Relaxed structures: Fd-3m TiW(110) [bcc (110)] on Pm-3m HfRu(110)

1 cell of TiW(110) on 2 of HfRu(110), with [1-10] along [1-10]; the film is strained by +1.5% and +1.5% in the plane and −1.7% along its normal. The learned potential PET-MAD placed the film on the substrate, for up to three pairs of terminations. DFT then relaxed up to 6 Å on each side of the interface, with the rest of the substrate held and the rest of the film rigid, and the same atoms of each slab alone.

The interface (12 Hf, 12 Ru, 12 Ti and 12 W atoms), relaxed in r2SCAN+rVV10:
48
Lattice="0 4.553 0 -6.4389 0 0 0 0 38.4" pbc="T T F"
Hf -6.434 2.275 6.811
Hf -3.214 2.275 6.811
Ru -4.824 4.545 7.035
Ru -1.604 4.545 7.035
Hf -6.435 4.551 9.103
Hf -3.216 4.551 9.103
Ru -4.829 2.274 9.152
Ru -1.609 2.274 9.152
Ru -4.829 0 11.437
Ru -1.61 0 11.437
Hf -3.219 2.277 11.437
Hf 0 2.277 11.437
Hf -3.221 0.001 13.7
Hf -0.001 0.001 13.705
Ru -4.831 2.277 13.714
Ru -1.61 2.277 13.716
Ru -4.835 0.001 15.98
Ru -1.613 0.001 15.983
Hf -3.224 2.277 15.989
Hf -0.001 2.277 16.002
Hf -3.214 0.001 18.245
Hf -0.008 0.001 18.254
Ru -4.836 2.277 18.308
Ru -1.618 2.277 18.285
Ti -3.232 2.278 20.448
W -0.038 2.277 20.546
W -1.599 0.001 20.626
Ti -4.88 0.001 20.661
W -4.87 2.278 22.733
W -3.239 0.001 22.758
Ti -0.045 0.002 22.771
Ti -1.644 2.278 22.764
Ti -4.865 0.001 24.931
W -1.656 0.001 24.946
Ti -3.265 2.278 24.95
W -0.03 2.278 24.965
W -3.257 0.001 27.137
Ti -0.038 0.001 27.137
W -4.87 2.278 27.136
Ti -1.647 2.278 27.137
Ti -4.864 0 29.329
Ti -3.263 2.277 29.328
W -1.645 0.001 29.37
W -0.044 2.277 29.37
W -4.859 2.275 31.398
W -3.273 4.547 31.396
Ti -1.674 2.273 31.562
Ti -0.013 4.551 31.566

The strained slab of Fd-3m TiW(110) [bcc (110)] alone (12 Ti and 12 W atoms), relaxed in r2SCAN+rVV10:
24
Lattice="0 4.553 0 -6.4389 0 0 0 0 25.6" pbc="T T F"
Ti -3.207 2.275 7.307
Ti -4.941 4.551 7.307
W -0.098 2.275 7.489
W -1.609 4.551 7.489
W -4.88 2.276 9.49
Ti -1.653 2.275 9.543
W -3.267 4.552 9.49
Ti -0.055 4.552 9.543
Ti -3.282 2.276 11.702
W -0.03 2.276 11.73
Ti -4.864 4.552 11.702
W -1.678 4.552 11.731
W -4.88 2.276 13.899
Ti -1.657 2.277 13.9
W -3.267 4.552 13.9
Ti -0.048 4.552 13.899
Ti -3.273 2.276 16.09
W -0.054 2.275 16.133
Ti -4.875 4.551 16.091
W -1.655 4.552 16.132
W -4.87 2.273 18.161
W -3.283 4.546 18.158
Ti -1.685 2.272 18.325
Ti -0.023 4.55 18.328
